Relaxed structures: Pm-3m YPt3(100) on P4mm BaTiO3(100)

1 cell of YPt3(100) on 1 of BaTiO3(100), with [001] along [010]; the film is strained by −1.2% and −2.7% in the plane and +2.1% along its normal. The learned potential PET-MAD placed the film on the substrate, for up to three pairs of terminations. DFT then relaxed up to 6 Å on each side of the interface, with the rest of the substrate held and the rest of the film rigid, and the same atoms of each slab alone.

The interface (5 Ba, 15 O, 9 Pt, 5 Ti and 3 Y atoms), relaxed in r2SCAN+rVV10:
37
Lattice="3.9762 0 0 0 4.0379 0 0 0 44.8" pbc="T T F"
Ba 0.01 0.02 7.207
O 1.981 1.968 7.162
O 3.968 1.98 9.073
Ti 2.004 2.074 9.055
O 1.986 3.969 9.065
Ba 0.004 0.014 11.112
O 1.986 1.972 11.102
O 0 1.974 13.073
Ti 1.988 2.087 13.073
O 1.988 3.953 13.073
Ba 0 0.013 15.061
O 1.988 1.974 15.061
O 0 1.974 17.049
Ti 1.988 2.087 17.049
O 1.988 3.953 17.049
Ba 0 0.013 19.037
O 1.988 1.974 19.037
O 0.036 1.977 21.034
Ti 1.936 2.084 21.034
O 2.001 3.956 21.033
O 1.997 1.98 23.01
Ba 3.967 4.037 22.988
O 0.003 1.996 25.072
Ti 1.99 2.01 25.067
O 1.99 4.01 25.077
Y 0.003 4.018 26.747
Pt 1.99 1.995 27.584
Pt 1.99 4.012 29.342
Pt 0.002 1.994 29.359
Pt 1.99 1.994 31.445
Y 0.002 4.013 31.442
Pt 0.003 1.996 33.515
Pt 1.99 4.014 33.514
Pt 1.99 1.998 35.582
Y 0.003 4.015 35.607
Pt 0.001 1.996 37.606
Pt 1.989 4.014 37.612

The strained slab of Pm-3m YPt3(100) alone (9 Pt and 3 Y atoms), relaxed in r2SCAN+rVV10:
12
Lattice="3.9762 0 0 0 4.0379 0 0 0 24" pbc="T T F"
Y 0.005 4.008 6.805
Pt 1.993 1.99 7.087
Pt 0.005 1.99 9.025
Pt 1.993 4.008 9.018
Pt 1.993 1.989 11.093
Y 0.005 4.008 11.105
Pt 0.005 1.99 13.181
Pt 1.993 4.008 13.18
Pt 1.992 1.992 15.248
Y 0.005 4.009 15.273
Pt 0.003 1.99 17.272
Pt 1.992 4.008 17.278

The interface (5 Ba, 15 O, 9 Pt, 5 Ti and 3 Y atoms), relaxed in r2SCAN+rVV10:
37
Lattice="3.9762 0 0 0 4.0379 0 0 0 44.8" pbc="T T F"
O 1.981 1.968 7.134
Ba 0.01 0.02 7.18
O 3.968 1.98 9.045
Ti 2.004 2.074 9.027
O 1.986 3.969 9.037
Ba 0.004 0.014 11.085
O 1.986 1.972 11.075
O 0 1.974 13.045
Ti 1.988 2.087 13.045
O 1.988 3.953 13.045
Ba 0 0.013 15.033
O 1.988 1.974 15.033
O 0 1.974 17.021
Ti 1.988 2.087 17.021
O 1.988 3.953 17.021
Ba 0 0.013 19.009
O 1.988 1.974 19.009
O 0.029 1.975 20.996
Ti 1.948 2.093 20.991
O 2 3.948 20.995
Ba 0.001 0.007 22.993
O 1.992 1.978 22.985
O 3.959 1.986 24.898
Ti 2.018 2.07 24.946
O 1.989 3.957 24.9
Pt 2.054 0.18 27.047
Pt 0.101 2.127 27.056
Y 0.031 0.033 29.096
Pt 2.005 2.025 29.158
Pt 0.013 2.019 31.197
Pt 2.006 4.028 31.195
Pt 2.003 2.009 33.262
Y 0.015 4.026 33.29
Pt 0.016 2.007 35.383
Pt 2.002 4.027 35.393
Pt 2.002 2.006 37.327
Y 0.013 4.026 37.67

The strained slab of Pm-3m YPt3(100) alone (9 Pt and 3 Y atoms), relaxed in r2SCAN+rVV10:
12
Lattice="3.9762 0 0 0 4.0379 0 0 0 24" pbc="T T F"
Pt 2.018 0.02 6.724
Pt 0.03 2.039 6.742
Y 0.03 0.02 8.697
Pt 2.018 2.039 8.735
Pt 2.018 0.021 10.812
Pt 0.03 2.04 10.801
Y 0.03 0.02 12.899
Pt 2.018 2.041 12.871
Pt 2.017 0.021 15.002
Pt 0.031 2.039 14.992
Pt 2.017 2.038 16.936
Y 0.029 0.019 17.279

The interface (5 Ba, 15 O, 9 Pt, 5 Ti and 3 Y atoms), relaxed in r2SCAN+rVV10:
37
Lattice="3.9762 0 0 0 4.0379 0 0 0 44.8" pbc="T T F"
O 0.096 1.929 6.906
O 2.035 3.887 6.928
Ti 1.912 2.096 7.038
Ba 3.957 0.009 8.839
O 2.011 1.966 8.918
O 0.048 1.962 10.906
Ti 1.919 2.101 10.923
O 2.007 3.935 10.908
Ba 0 0.013 12.891
O 1.988 1.974 12.891
O 0 1.974 14.88
Ti 1.988 2.087 14.88
O 1.988 3.953 14.88
Ba 0 0.013 16.868
O 1.988 1.974 16.868
O 0 1.974 18.856
Ti 1.988 2.087 18.856
O 1.988 3.953 18.856
Ba 3.971 0.011 20.825
O 1.993 1.975 20.856
O 0.022 1.986 22.838
Ti 1.956 2.076 22.839
O 1.993 3.961 22.832
Ba 3.971 4.037 24.689
O 1.992 1.988 24.872
Y 1.988 2.002 27.195
Pt 0 4.021 27.786
Pt 0.001 2.002 29.623
Pt 1.989 4.021 29.634
Y 1.989 2.002 31.711
Pt 0.001 4.021 31.704
Pt 0 2.002 33.79
Pt 1.989 4.022 33.791
Y 1.989 2.003 35.883
Pt 0 4.023 35.858
Pt 3.975 2.002 37.888
Pt 1.987 4.022 37.882
